Relaxed point defects in CaPbN2 (R-3m)

Each is one defect in a periodic cell, named by the atoms that it adds and removes. Nearby atoms may have rearranged, and its site needn't be the most stable one. Unless it was free, the lattice is the bulk crystal's, which may come from another functional.

One N vacancy (Ca16N31Pb16, charge +3), loosely relaxed in r2SCAN+rVV10:
63
Lattice="6.8686 -3.9656 -5.5632 0 7.9312 -5.5632 6.8686 3.9656 5.5632" pbc="T T T"
N 6.87 2.038 -9.566
N 5.197 4.934 -9.574
N 8.55 4.937 -9.577
Pb 6.87 -0.006 -8.333
Ca 3.439 1.988 -5.561
Ca 10.301 1.988 -5.56
Ca 6.871 1.868 -5.482
Ca 5.05 5.023 -5.478
Ca 8.691 5.022 -5.477
N 3.455 0.001 -4.062
N 6.873 -0.015 -4.11
N 10.29 0.003 -4.062
N 1.727 2.996 -4.063
N 5.177 2.991 -4.117
N 8.567 2.989 -4.115
N 12.018 2.995 -4.063
N 6.872 5.924 -4.112
N 3.421 5.959 -4.107
N 10.321 5.957 -4.109
N 5.146 8.911 -4.064
N 8.601 8.911 -4.063
Pb 6.871 -1.846 -2.866
Pb 1.836 6.876 -2.865
Pb 11.902 6.875 -2.866
Pb 3.427 -1.974 -2.773
Pb 5.135 1.023 -2.785
Pb 8.606 1.023 -2.784
Pb 3.451 3.938 -2.783
Pb 10.289 3.938 -2.784
Pb 6.869 3.969 -2.796
Pb 5.188 6.946 -2.783
Pb 8.553 6.945 -2.783
N 5.178 -1.032 -1.495
N 8.559 -1.033 -1.495
N 3.44 1.987 -1.482
N 6.868 1.973 -1.518
N 10.296 1.989 -1.481
N 1.695 5.003 -1.493
N 5.139 4.967 -1.517
N 8.595 4.966 -1.517
N 12.041 5.005 -1.494
N 3.385 7.933 -1.499
N 6.869 7.929 -1.488
N 10.352 7.932 -1.499
Ca 3.442 0.023 -0.026
Ca 6.871 0.002 0.003
Ca 10.297 0.023 -0.028
Ca 1.74 2.971 -0.028
Ca 5.162 2.984 0.008
Ca 8.578 2.983 0.008
Ca 12.001 2.972 -0.028
Ca 6.87 5.941 0.007
Ca 5.167 8.912 -0.025
Ca 8.572 8.913 -0.024
N 6.872 3.97 1.489
Pb 3.447 1.992 2.788
Pb 6.87 1.997 2.776
Pb 5.161 4.957 2.778
Pb 8.58 4.957 2.778
N 5.147 2.976 4.08
N 8.59 2.975 4.08
N 6.868 5.957 4.08
Ca 6.871 3.97 5.535

One N vacancy (Ca16N31Pb16, charge -3), loosely relaxed in r2SCAN+rVV10:
63
Lattice="6.8686 -3.9656 -5.5632 0 7.9312 -5.5632 6.8686 3.9656 5.5632" pbc="T T T"
Ca 6.87 3.972 -11.06
Pb 5.235 3.025 -8.249
Pb 8.502 3.025 -8.247
Pb 6.869 5.854 -8.247
Ca 6.87 1.838 -5.556
Ca 5.031 5.032 -5.556
Ca 8.711 5.032 -5.559
N 5.18 2.989 -4.156
N 8.565 2.988 -4.155
N 6.873 5.928 -4.153
N 3.41 0.023 -4.099
N 10.335 0.022 -4.1
N 1.724 2.944 -4.097
N 12.022 2.942 -4.098
N 5.182 8.941 -4.1
N 8.563 8.943 -4.102
N 6.872 -0.034 -4.024
N 3.408 5.966 -4.029
N 10.334 5.966 -4.03
Pb 3.44 -1.984 -2.787
Pb 10.299 -1.983 -2.784
Pb 5.136 0.968 -2.774
Pb 8.605 0.966 -2.773
Pb 0.001 3.975 -2.789
Pb 3.404 3.97 -2.773
Pb 6.869 3.969 -2.848
Pb 10.335 3.967 -2.775
Pb 5.138 6.972 -2.773
Pb 8.6 6.974 -2.774
N 3.46 2.002 -1.521
N 6.868 2 -1.515
N 10.276 2.002 -1.522
N 5.165 4.954 -1.515
N 8.571 4.955 -1.517
N 6.868 7.902 -1.524
N 5.015 -0.891 -1.416
N 8.722 -0.89 -1.416
N 1.733 4.794 -1.412
N 12.001 4.798 -1.416
N 3.596 8.006 -1.409
N 10.146 8.003 -1.409
Ca 3.395 0.025 0.024
Ca 6.871 -0.013 -0.04
Ca 10.345 0.023 0.026
Ca 1.722 2.933 0.021
Ca 12.017 2.936 0.017
Ca 5.155 2.978 -0.022
Ca 8.586 2.98 -0.023
Ca 6.871 5.948 -0.022
Ca 3.424 5.961 -0.04
Ca 10.318 5.961 -0.039
Ca 5.195 8.949 0.026
Ca 8.544 8.946 0.019
N 1.806 1.047 1.366
N 11.937 1.055 1.361
N 6.873 3.967 1.435
N 6.877 9.815 1.367
Pb 6.871 1.994 2.769
Pb 5.16 4.956 2.77
Pb 8.58 4.957 2.77
N 5.184 2.995 4.049
N 8.553 2.996 4.048
N 6.868 5.916 4.051

One N vacancy (Ca16N31Pb16, charge +1), loosely relaxed in r2SCAN+rVV10:
63
Lattice="6.8686 -3.9656 -5.5632 0 7.9312 -5.5632 6.8686 3.9656 5.5632" pbc="T T T"
N 6.872 1.988 -9.64
N 5.156 4.964 -9.646
N 8.591 4.968 -9.646
Ca 3.441 1.992 -5.569
Ca 10.299 1.99 -5.571
Ca 6.872 1.885 -5.526
Ca 5.061 5.016 -5.513
Ca 8.679 5.018 -5.513
N 3.444 0.008 -4.076
N 6.874 -0.028 -4.063
N 10.301 0.008 -4.075
N 1.724 2.98 -4.075
N 5.172 2.987 -4.115
N 8.574 2.989 -4.117
N 12.019 2.979 -4.076
N 6.871 5.93 -4.115
N 3.395 5.971 -4.061
N 10.347 5.969 -4.064
N 5.155 8.918 -4.082
N 8.591 8.917 -4.08
Pb 6.869 -1.942 -2.81
Pb 5.14 1.003 -2.783
Pb 8.601 1.008 -2.784
Pb 3.434 3.958 -2.781
Pb 6.871 3.968 -2.809
Pb 10.305 3.958 -2.782
Pb 1.738 6.935 -2.785
Pb 5.163 6.949 -2.781
Pb 8.578 6.946 -2.782
Pb 11.999 6.932 -2.787
N 5.132 -1.003 -1.473
N 8.604 -1.001 -1.477
N 3.438 1.987 -1.49
N 6.867 1.98 -1.51
N 10.297 1.989 -1.487
N 1.701 4.943 -1.469
N 12.034 4.945 -1.467
N 5.148 4.959 -1.51
N 8.588 4.959 -1.508
N 6.87 7.918 -1.503
N 3.446 7.953 -1.477
N 10.292 7.953 -1.478
Ca 3.425 0.023 -0.013
Ca 6.87 -0.005 -0.009
Ca 10.315 0.022 -0.014
Ca 1.733 2.962 -0.016
Ca 5.158 2.979 -0.003
Ca 8.581 2.979 -0.002
Ca 12.008 2.961 -0.015
Ca 6.87 5.942 -0.004
Ca 5.18 8.931 0
Ca 8.559 8.931 0.001
N 6.871 3.967 1.476
Pb 3.449 1.99 2.776
Pb 6.87 1.986 2.769
Pb 10.295 1.99 2.776
Pb 5.156 4.958 2.772
Pb 8.583 4.956 2.771
Pb 6.869 7.926 2.78
N 5.158 2.979 4.065
N 8.58 2.977 4.065
N 6.869 5.946 4.065
Ca 6.871 3.973 5.549

One N vacancy (Ca16N31Pb16, charge -1, atomic moments summing to 1.5 μB), relaxed in r2SCAN+rVV10:
63
Lattice="6.8686 -3.9656 -5.5632 0 7.9312 -5.5632 6.8686 3.9656 5.5632" pbc="T T T"
Ca 6.87 3.973 -11.1
Pb 5.183 2.997 -8.297
Pb 8.557 2.997 -8.298
Pb 6.87 5.92 -8.31
Ca 6.87 1.855 -5.542
Ca 5.042 5.026 -5.536
Ca 8.699 5.027 -5.535
N 3.424 0.018 -4.087
N 10.322 0.018 -4.087
N 1.725 2.961 -4.088
N 5.177 2.988 -4.139
N 8.569 2.987 -4.139
N 12.021 2.96 -4.088
N 6.871 5.926 -4.137
N 5.17 8.932 -4.091
N 8.574 8.932 -4.091
N 6.872 -0.036 -4.041
N 3.402 5.969 -4.039
N 10.341 5.968 -4.04
Pb 5.141 0.982 -2.779
Pb 8.599 0.982 -2.779
Pb 3.419 3.961 -2.778
Pb 6.872 3.965 -2.83
Pb 10.319 3.961 -2.779
Pb 5.152 6.962 -2.779
Pb 8.587 6.96 -2.779
N 3.452 1.993 -1.506
N 6.868 1.989 -1.512
N 10.285 1.992 -1.507
N 5.157 4.957 -1.517
N 8.58 4.958 -1.515
N 6.868 7.914 -1.515
N 5.06 -0.94 -1.437
N 8.675 -0.939 -1.437
N 1.718 4.855 -1.435
N 12.017 4.856 -1.436
N 3.533 7.986 -1.438
N 10.205 7.985 -1.439
Ca 3.408 0.027 0.008
Ca 6.87 -0.009 -0.025
Ca 10.333 0.026 0.009
Ca 1.731 2.944 0.007
Ca 12.009 2.944 0.004
Ca 5.158 2.981 -0.014
Ca 8.583 2.98 -0.015
Ca 6.87 5.947 -0.016
Ca 3.427 5.958 -0.026
Ca 10.315 5.959 -0.024
Ca 5.188 8.942 0.017
Ca 8.551 8.94 0.013
N 1.777 1.031 1.412
N 11.967 1.033 1.41
N 6.874 9.854 1.418
N 6.874 3.969 1.452
Pb 3.445 1.99 2.778
Pb 6.87 1.993 2.768
Pb 10.295 1.991 2.776
Pb 5.163 4.958 2.769
Pb 8.579 4.959 2.77
Pb 6.871 7.926 2.779
N 5.172 2.989 4.057
N 8.564 2.99 4.057
N 6.869 5.929 4.061

One N vacancy (Ca16N31Pb16, charge +2, atomic moments summing to 0.5 μB), loosely relaxed in r2SCAN+rVV10:
63
Lattice="6.8686 -3.9656 -5.5632 0 7.9312 -5.5632 6.8686 3.9656 5.5632" pbc="T T T"
N 6.872 2.011 -9.601
N 5.175 4.95 -9.607
N 8.57 4.951 -9.609
Ca 3.44 1.99 -5.564
Ca 10.3 1.989 -5.565
Ca 6.871 1.886 -5.511
Ca 5.064 5.015 -5.502
Ca 8.678 5.015 -5.5
N 3.449 0.006 -4.068
N 6.873 -0.019 -4.088
N 10.296 0.006 -4.068
N 1.726 2.987 -4.069
N 5.174 2.989 -4.114
N 8.572 2.988 -4.113
N 12.018 2.987 -4.069
N 6.872 5.928 -4.111
N 3.412 5.963 -4.086
N 10.332 5.963 -4.086
N 5.149 8.915 -4.072
N 8.596 8.915 -4.072
Pb 6.871 -1.89 -2.839
Pb 5.139 1.015 -2.785
Pb 8.602 1.015 -2.785
Pb 3.445 3.947 -2.783
Pb 10.296 3.949 -2.783
Pb 0.001 3.955 -2.776
Pb 6.871 3.969 -2.801
Pb 1.794 6.902 -2.83
Pb 5.178 6.947 -2.783
Pb 8.563 6.947 -2.782
Pb 11.947 6.901 -2.827
N 5.155 -1.016 -1.487
N 8.58 -1.016 -1.486
N 3.439 1.987 -1.485
N 6.868 1.977 -1.513
N 10.297 1.988 -1.485
N 1.7 4.973 -1.484
N 5.143 4.964 -1.513
N 8.592 4.964 -1.512
N 12.036 4.973 -1.483
N 3.415 7.941 -1.491
N 6.868 7.925 -1.492
N 10.32 7.941 -1.491
Ca 3.435 0.023 -0.02
Ca 6.87 -0.001 -0.002
Ca 10.305 0.022 -0.021
Ca 1.736 2.968 -0.021
Ca 5.161 2.982 0.003
Ca 8.58 2.981 0.003
Ca 12.004 2.968 -0.021
Ca 6.87 5.942 0.002
Ca 5.172 8.921 -0.012
Ca 8.567 8.921 -0.012
N 6.873 3.968 1.484
Pb 3.447 1.993 2.783
Pb 6.871 1.99 2.774
Pb 10.292 1.993 2.784
Pb 5.159 4.957 2.775
Pb 8.582 4.957 2.775
N 5.152 2.976 4.074
N 8.583 2.976 4.075
N 6.868 5.95 4.075
Ca 6.87 3.971 5.544

One N vacancy (Ca16N31Pb16, charge -2, atomic moments summing to 0.8 μB), loosely relaxed in r2SCAN+rVV10:
63
Lattice="6.8686 -3.9656 -5.5632 0 7.9312 -5.5632 6.8686 3.9656 5.5632" pbc="T T T"
Ca 6.868 3.972 -11.079
Pb 5.223 3.005 -8.269
Pb 8.547 2.988 -8.32
Pb 6.873 5.858 -8.218
Ca 5.044 5.035 -5.554
Ca 5.154 -1.031 -5.534
Ca 8.584 -1.029 -5.536
Ca 6.864 1.845 -5.538
Ca 8.702 5.046 -5.543
N 6.872 5.934 -4.15
N 3.417 0.022 -4.096
N 10.325 0.021 -4.101
N 1.723 2.951 -4.093
N 5.179 2.99 -4.147
N 8.564 2.991 -4.147
N 12.019 2.95 -4.099
N 5.174 8.941 -4.09
N 8.567 8.942 -4.09
N 6.874 -0.045 -4.019
N 3.409 5.959 -4.046
N 10.348 5.964 -4.032
Pb 3.44 -1.973 -2.782
Pb 10.302 -1.966 -2.781
Pb 5.139 0.967 -2.768
Pb 8.601 0.968 -2.768
Pb 3.415 3.959 -2.781
Pb 6.87 3.97 -2.84
Pb 10.327 3.963 -2.775
Pb 5.147 6.965 -2.785
Pb 8.597 6.966 -2.78
N 3.446 2.011 -1.514
N 6.866 2.005 -1.513
N 10.287 2.005 -1.516
N 5.154 4.961 -1.521
N 8.574 4.96 -1.519
N 6.86 7.907 -1.525
N 5.02 -0.892 -1.415
N 8.725 -0.884 -1.414
N 1.715 4.845 -1.435
N 12.011 4.821 -1.427
N 3.53 7.985 -1.439
N 10.187 7.985 -1.433
Ca 3.405 0.033 0.009
Ca 6.872 0.001 -0.036
Ca 10.343 0.031 0.027
Ca 5.154 2.983 -0.019
Ca 8.586 2.982 -0.019
Ca 6.868 5.949 -0.025
Ca 3.417 5.96 -0.031
Ca 10.319 5.956 -0.033
Ca 5.186 8.942 0.016
Ca 8.553 8.933 0.001
N 1.8 1.018 1.396
N 11.952 1.031 1.397
N 6.87 3.975 1.441
N 6.885 9.821 1.373
Pb 6.87 2.001 2.769
Pb 5.158 4.956 2.77
Pb 8.579 4.954 2.77
Pb 6.864 7.926 2.772
N 5.18 2.988 4.055
N 8.557 2.99 4.054
N 6.869 5.923 4.056

One Pb vacancy (Ca16N32Pb15, charge -4), relaxed in r2SCAN+rVV10:
63
Lattice="6.8686 -3.9656 -5.5632 0 7.9312 -5.5632 6.8686 3.9656 5.5632" pbc="T T T"
N 6.872 1.998 -9.654
N 5.168 4.949 -9.655
N 8.576 4.949 -9.654
Pb 5.14 2.966 -8.324
N 6.867 3.965 -7.036
Ca 5.142 -0.972 -5.565
Ca 6.871 2.054 -5.437
Ca 5.21 4.921 -5.444
Ca 8.531 4.922 -5.444
N 5.037 2.905 -4.152
N 6.872 6.079 -4.15
N 3.426 -0.027 -4.071
N 6.872 -0.019 -4.107
N 10.318 -0.026 -4.071
N 8.706 2.906 -4.149
N 1.694 2.98 -4.069
N 12.05 2.977 -4.071
N 3.422 5.956 -4.107
N 10.322 5.956 -4.109
N 5.138 8.942 -4.072
N 8.604 8.943 -4.072
Pb 6.869 -1.968 -2.76
Pb 5.211 1.095 -2.784
Pb 8.525 1.094 -2.781
Pb 3.554 3.962 -2.786
Pb 10.185 3.967 -2.782
Pb 5.213 6.834 -2.786
Pb 8.528 6.833 -2.785
Pb 1.73 6.932 -2.76
N 5.135 -1.014 -1.497
N 8.599 -1.012 -1.498
N 3.417 1.972 -1.461
N 10.317 1.973 -1.462
N 1.688 4.952 -1.497
N 12.045 4.95 -1.5
N 6.868 7.947 -1.464
N 3.42 7.956 -1.498
N 10.313 7.956 -1.499
N 6.866 1.849 -1.418
N 5.032 5.023 -1.418
N 8.702 5.024 -1.417
Ca 5.206 3.006 -0.124
Ca 8.528 3.006 -0.127
Ca 6.868 5.874 -0.133
Ca 3.455 -0.002 -0.004
Ca 6.868 -0.002 -0.002
Ca 10.283 0 -0.003
Ca 1.729 2.994 -0.003
Ca 3.434 5.947 -0.002
Ca 10.304 5.946 -0.002
Ca 5.143 8.899 -0.004
Ca 8.596 8.9 -0.004
N 6.872 3.964 1.466
Pb 3.434 1.981 2.779
Pb 6.869 1.965 2.753
Pb 10.305 1.981 2.778
Pb 5.14 4.963 2.754
Pb 8.6 4.963 2.753
Pb 6.87 7.931 2.778
N 5.162 2.979 4.083
N 8.572 2.979 4.083
N 6.868 5.931 4.083
Ca 6.87 3.964 5.559

One Pb vacancy (Ca16N32Pb15, charge -3, atomic moments summing to 0.7 μB), relaxed in r2SCAN+rVV10:
63
Lattice="6.8686 -3.9656 -5.5632 0 7.9312 -5.5632 6.8686 3.9656 5.5632" pbc="T T T"
N 5.165 4.947 -9.651
N 8.578 4.946 -9.653
N 6.873 1.993 -9.647
Pb 5.143 2.969 -8.325
Pb 6.871 5.955 -8.326
N 6.867 3.962 -7.036
Ca 6.875 2.03 -5.47
Ca 5.213 4.941 -5.46
Ca 8.532 4.935 -5.459
N 5.041 2.902 -4.157
N 8.696 2.907 -4.152
N 3.429 -0.016 -4.072
N 6.87 -0.018 -4.103
N 10.313 -0.019 -4.072
N 1.706 2.98 -4.074
N 12.045 2.98 -4.078
N 3.43 5.948 -4.097
N 10.316 5.95 -4.096
N 6.876 6.074 -4.137
N 5.139 8.943 -4.073
N 8.606 8.948 -4.076
Pb 5.207 1.06 -2.771
Pb 8.527 1.072 -2.776
Pb 3.522 3.969 -2.778
Pb 10.218 3.96 -2.791
Pb 1.73 6.935 -2.762
Pb 5.213 6.856 -2.794
Pb 8.531 6.868 -2.799
N 5.134 -1.021 -1.494
N 8.6 -1.016 -1.496
N 3.425 1.979 -1.473
N 10.306 1.982 -1.472
N 12.032 4.949 -1.494
N 1.693 4.95 -1.492
N 3.426 7.948 -1.498
N 6.87 7.944 -1.466
N 10.309 7.945 -1.497
N 6.863 1.852 -1.431
N 5.041 5.023 -1.415
N 8.699 5.027 -1.411
Ca 5.208 2.993 -0.11
Ca 8.525 2.988 -0.108
Ca 6.864 5.898 -0.098
Ca 3.451 -0.002 -0.002
Ca 6.87 -0.003 -0.002
Ca 10.288 -0.001 -0.005
Ca 1.728 2.985 0.002
Ca 12.009 2.985 0
Ca 3.434 5.948 -0.002
Ca 10.304 5.947 -0.002
Ca 5.144 8.909 -0.009
Ca 8.597 8.909 -0.006
N 6.871 3.967 1.469
Pb 3.435 1.981 2.777
Pb 6.869 1.97 2.756
Pb 10.304 1.982 2.778
Pb 5.137 4.962 2.755
Pb 8.598 4.961 2.756
Pb 6.869 7.931 2.778
N 5.161 2.983 4.081
N 8.573 2.982 4.08
N 6.866 5.935 4.076
Ca 6.869 3.964 5.56

One interstitial N atom (Ca16N33Pb16, charge +1, atomic moments summing to 1.4 μB), loosely relaxed in r2SCAN+rVV10:
65
Lattice="6.8686 -3.9656 -5.5632 0 7.9312 -5.5632 6.8686 3.9656 5.5632" pbc="T T T"
N 5.122 4.976 -9.691
N 6.865 2.016 -9.628
N 8.553 4.946 -9.632
N 6.41 4.215 -7.101
N 7.476 3.631 -6.759
Ca 10.27 1.999 -5.591
Ca 6.84 1.859 -5.466
Ca 5.037 5.03 -5.454
Ca 8.684 5.05 -5.454
N 3.423 0.018 -4.097
N 6.863 -0.001 -4.122
N 10.285 0.006 -4.082
N 1.714 2.984 -4.1
N 5.144 2.978 -4.087
N 8.589 2.97 -4.05
N 12.007 2.988 -4.086
N 3.43 5.949 -4.137
N 6.863 5.955 -4.083
N 10.308 5.953 -4.122
N 5.141 8.923 -4.1
N 8.567 8.925 -4.099
Pb 6.835 -1.845 -2.913
Pb 1.858 6.861 -2.932
Pb 11.884 6.896 -2.913
Pb 5.109 1.009 -2.779
Pb 8.599 1.011 -2.775
Pb 3.429 3.926 -2.776
Pb 10.294 3.94 -2.775
Pb 6.867 3.967 -2.786
Pb 5.183 6.966 -2.775
Pb 8.551 6.968 -2.776
N 5.125 -0.965 -1.524
N 8.552 -1.012 -1.515
N 3.421 1.98 -1.49
N 6.851 1.98 -1.51
N 10.291 1.987 -1.481
N 1.738 4.922 -1.53
N 5.14 4.963 -1.517
N 8.58 4.971 -1.509
N 12.018 4.991 -1.515
N 3.475 7.923 -1.532
N 6.865 7.94 -1.494
N 10.266 7.938 -1.528
Ca 3.423 0.03 -0.048
Ca 6.849 0.001 -0.026
Ca 10.285 0.03 -0.045
Ca 13.714 0.011 -0.03
Ca 1.73 2.963 -0.04
Ca 5.141 2.985 -0.007
Ca 8.565 2.986 -0.007
Ca 11.983 2.976 -0.048
Ca 6.856 5.95 -0.007
Ca 10.293 5.967 -0.029
Ca 5.169 8.917 -0.04
Ca 8.555 8.918 -0.047
N 6.852 3.976 1.462
Pb 3.422 1.976 2.77
Pb 6.852 2 2.751
Pb 10.283 1.994 2.759
Pb 5.144 4.964 2.759
Pb 8.563 4.962 2.754
Pb 6.867 7.939 2.77
N 5.136 2.981 4.052
N 8.563 2.985 4.051
N 6.855 5.954 4.055

One interstitial N atom (Ca16N33Pb16, charge +3), loosely relaxed in r2SCAN+rVV10:
65
Lattice="6.8686 -3.9656 -5.5632 0 7.9312 -5.5632 6.8686 3.9656 5.5632" pbc="T T T"
N 6.869 1.962 -9.618
N 5.114 4.935 -9.639
N 8.516 4.917 -9.577
Pb 6.857 0.009 -8.303
Pb 8.546 2.974 -8.315
Pb 6.857 5.916 -8.313
N 5.155 6.866 -7.055
N 6.862 3.919 -7.007
Ca 5.18 4.892 -5.563
Ca 8.567 4.984 -5.563
Ca 3.308 7.495 -5.616
Ca 10.275 7.927 -5.567
Ca 5.173 -0.992 -5.531
Ca 8.572 -0.98 -5.496
Ca 3.448 1.972 -5.546
Ca 6.882 1.964 -5.532
Ca 10.281 2.023 -5.519
Ca 11.997 4.971 -5.539
Ca 13.699 7.931 -5.523
N 6.88 -0.006 -4.054
N 8.583 3.02 -4.071
N 12.042 2.986 -4.055
N 3.43 5.873 -4.051
N 6.815 6.014 -4.067
N 10.289 5.956 -4.072
N 8.504 8.939 -4.066
N 3.423 0.043 -3.961
N 10.308 0.089 -4.014
N 1.758 2.95 -4.006
N 5.109 2.958 -3.965
Pb 10.228 -1.94 -2.77
Pb 5.254 0.931 -2.769
Pb 11.996 1.03 -2.75
Pb 3.42 4.036 -2.806
Pb 6.91 3.965 -2.797
Pb 10.315 3.99 -2.762
Pb 8.583 6.941 -2.792
Pb 12.005 6.918 -2.762
Pb 10.327 9.871 -2.803
Pb 8.607 1.014 -2.748
Pb 5.135 6.842 -2.705
N 3.48 7.94 -1.561
N 8.563 -0.978 -1.461
N 6.927 2.017 -1.485
N 1.75 4.924 -1.467
N 5.146 5.027 -1.477
N 8.561 4.983 -1.479
N 12.022 4.955 -1.452
N 10.267 7.937 -1.476
N 6.808 7.962 -1.542
N 10.334 2.01 -1.444
N 3.688 1.827 -1.241
Ca 6.805 0.035 -0.027
Ca 8.653 2.984 0.003
Ca 5.447 3.311 -0.033
Ca 6.903 6.033 0.021
Ca 8.529 8.85 0.02
N 3.713 1.818 0.077
N 4.676 1.255 0.814
N 6.931 4.004 1.518
Pb 8.52 4.934 2.759
Pb 6.948 2.041 2.861
N 5.163 2.925 3.995
N 8.52 2.942 4.087
N 6.913 5.934 4.094

One interstitial N atom (Ca16N33Pb16, charge -1), loosely relaxed in r2SCAN+rVV10:
65
Lattice="6.8686 -3.9656 -5.5632 0 7.9312 -5.5632 6.8686 3.9656 5.5632" pbc="T T T"
N 6.87 1.966 -9.7
N 8.6 4.96 -9.695
N 6.437 4.227 -7.13
N 7.541 3.58 -6.803
Ca 10.254 2.009 -5.605
Ca 6.851 1.876 -5.494
Ca 5.042 5.028 -5.485
Ca 8.657 5.033 -5.483
N 3.407 0.033 -4.109
N 6.859 -0.006 -4.093
N 10.296 0.009 -4.085
N 1.714 2.967 -4.11
N 5.143 2.979 -4.082
N 12.009 2.975 -4.087
N 3.428 5.949 -4.114
N 6.858 5.959 -4.082
N 10.306 5.959 -4.093
N 5.153 8.932 -4.111
N 8.547 8.933 -4.11
N 8.599 2.965 -4.026
Pb 6.819 -1.912 -2.893
Pb 1.823 6.875 -2.912
Pb 11.935 6.953 -2.885
Pb 5.109 0.994 -2.775
Pb 8.596 0.99 -2.768
Pb 3.42 3.924 -2.768
Pb 0.008 3.989 -2.791
Pb 6.867 3.967 -2.781
Pb 10.307 3.958 -2.769
Pb 5.179 6.973 -2.765
Pb 8.56 6.976 -2.771
Pb 3.417 9.891 -2.786
N 8.584 -0.99 -1.496
N 5.069 -0.926 -1.498
N 3.426 1.975 -1.49
N 6.847 1.987 -1.497
N 10.284 1.993 -1.484
N 1.765 4.837 -1.499
N 5.148 4.956 -1.508
N 8.572 4.973 -1.497
N 12.018 4.959 -1.495
N 3.554 7.938 -1.499
N 6.869 7.934 -1.495
N 10.207 7.963 -1.5
Ca 3.412 0.033 -0.038
Ca 6.843 -0.005 -0.043
Ca 10.28 0.025 -0.042
Ca 13.701 0.02 -0.003
Ca 1.728 2.946 -0.021
Ca 5.136 2.987 -0.007
Ca 8.565 2.987 -0.011
Ca 11.984 2.983 -0.045
Ca 6.852 5.954 -0.008
Ca 10.297 5.975 -0.041
Ca 5.176 8.93 -0.015
Ca 8.546 8.927 -0.036
N 11.917 1.054 1.344
N 6.851 3.976 1.45
Pb 6.85 2 2.752
Pb 10.283 1.996 2.752
Pb 5.141 4.963 2.76
Pb 8.562 4.963 2.754
N 5.143 2.986 4.047
N 8.547 2.994 4.043
N 6.852 5.947 4.048

One interstitial N atom (Ca16N33Pb16, charge +2, atomic moments summing to 0.7 μB), loosely relaxed in r2SCAN+rVV10:
65
Lattice="6.8686 -3.9656 -5.5632 0 7.9312 -5.5632 6.8686 3.9656 5.5632" pbc="T T T"
N 6.851 2.021 -9.637
N 5.167 4.96 -9.642
N 8.536 4.965 -9.64
N 6.446 4.007 -6.893
N 7.559 3.619 -6.798
Ca 10.25 2.017 -5.603
Ca 6.83 1.842 -5.429
Ca 5.009 5.049 -5.446
Ca 8.692 5.069 -5.423
N 3.419 5.951 -4.165
N 3.439 0.016 -4.085
N 6.857 -0.006 -4.124
N 10.274 0.016 -4.081
N 1.717 2.996 -4.092
N 5.142 2.986 -4.085
N 8.576 2.983 -4.054
N 11.995 2.997 -4.085
N 6.854 5.954 -4.085
N 10.308 5.959 -4.132
N 5.139 8.925 -4.106
N 8.58 8.921 -4.097
Pb 1.859 6.863 -3.02
Pb 6.847 -1.827 -2.928
Pb 11.877 6.88 -2.941
Pb 5.108 1.017 -2.78
Pb 8.605 1.018 -2.773
Pb 3.426 3.93 -2.777
Pb 10.288 3.932 -2.77
Pb 6.857 3.975 -2.783
Pb 13.729 3.973 -2.792
Pb 5.181 6.976 -2.775
Pb 8.541 6.972 -2.773
N 5.158 -1.019 -1.519
N 8.538 -1.04 -1.517
N 3.425 1.984 -1.49
N 6.85 1.974 -1.517
N 10.287 1.988 -1.474
N 1.701 4.966 -1.528
N 5.121 4.973 -1.523
N 8.58 4.974 -1.513
N 12.024 5.013 -1.515
N 3.454 7.937 -1.549
N 6.862 7.941 -1.497
N 10.292 7.933 -1.54
Ca 3.428 0.037 -0.056
Ca 5.163 8.917 -0.053
Ca 8.55 8.911 -0.063
Ca 6.852 0.003 -0.022
Ca 10.286 0.03 -0.05
Ca 1.726 2.975 -0.047
Ca 5.139 2.994 -0.005
Ca 8.565 2.991 -0.001
Ca 11.985 2.977 -0.05
Ca 6.85 5.955 -0.005
Ca 10.296 5.974 -0.029
N 6.856 3.98 1.462
Pb 6.853 2.006 2.743
Pb 5.14 4.969 2.75
Pb 3.429 1.982 2.77
Pb 10.283 1.991 2.763
Pb 8.561 4.964 2.75
N 5.135 2.989 4.048
N 8.572 2.986 4.049
N 6.852 5.961 4.051
Ca 6.848 3.979 5.51

One interstitial N atom (Ca16N33Pb16, charge +4, atomic moments summing to 0.7 μB), loosely relaxed in r2SCAN+rVV10:
65
Lattice="6.8686 -3.9656 -5.5632 0 7.9312 -5.5632 6.8686 3.9656 5.5632" pbc="T T T"
N 6.873 1.969 -9.618
N 5.126 4.947 -9.634
N 8.563 4.936 -9.593
Pb 6.846 0.012 -8.301
Pb 8.54 2.982 -8.32
Pb 6.85 5.918 -8.322
N 6.861 3.94 -7.018
Ca 6.88 1.969 -5.551
Ca 5.177 4.904 -5.564
Ca 3.27 7.48 -5.606
Ca 5.168 -0.993 -5.547
Ca 8.568 -0.98 -5.494
Ca 3.436 1.98 -5.55
Ca 10.28 2.012 -5.524
Ca 8.562 4.978 -5.547
Ca 11.994 4.972 -5.533
Ca 10.276 7.934 -5.546
Ca 13.701 7.934 -5.526
N 6.882 -0.005 -4.064
N 8.581 3.004 -4.074
N 12.038 2.977 -4.058
N 3.429 5.882 -4.055
N 6.816 6.008 -4.066
N 10.288 5.955 -4.066
N 8.509 8.943 -4.065
N 10.314 0.032 -4.035
N 3.426 0.056 -3.952
N 1.754 2.952 -3.993
N 5.1 2.955 -3.958
Pb 5.259 0.929 -2.799
Pb 8.603 1.021 -2.76
Pb 11.989 1.03 -2.757
Pb 6.902 3.963 -2.799
Pb 10.314 3.987 -2.765
Pb 3.418 4.058 -2.822
Pb 8.582 6.942 -2.791
Pb 12.004 6.918 -2.762
Pb 10.324 9.878 -2.799
Pb 10.183 -1.915 -2.71
Pb 5.145 6.848 -2.702
Pb 6.946 9.963 -2.704
N 3.472 7.951 -1.572
N 5.134 -1.027 -1.488
N 8.552 -0.969 -1.45
N 6.883 2.012 -1.484
N 10.317 1.994 -1.455
N 1.75 4.917 -1.47
N 5.142 5.031 -1.479
N 8.558 4.974 -1.484
N 12.012 4.958 -1.452
N 10.27 7.944 -1.479
N 6.806 7.965 -1.539
N 3.659 1.848 -1.148
Ca 6.838 0.014 -0.035
Ca 8.642 2.98 0.001
Ca 5.448 3.352 -0.03
Ca 6.909 6.039 0.015
Ca 8.525 8.845 0.015
N 3.876 1.731 0.087
N 4.772 1.206 0.817
N 6.925 4.002 1.512
Pb 8.498 4.925 2.743
N 5.15 2.925 3.981
N 8.514 2.946 4.086
N 6.917 5.933 4.093
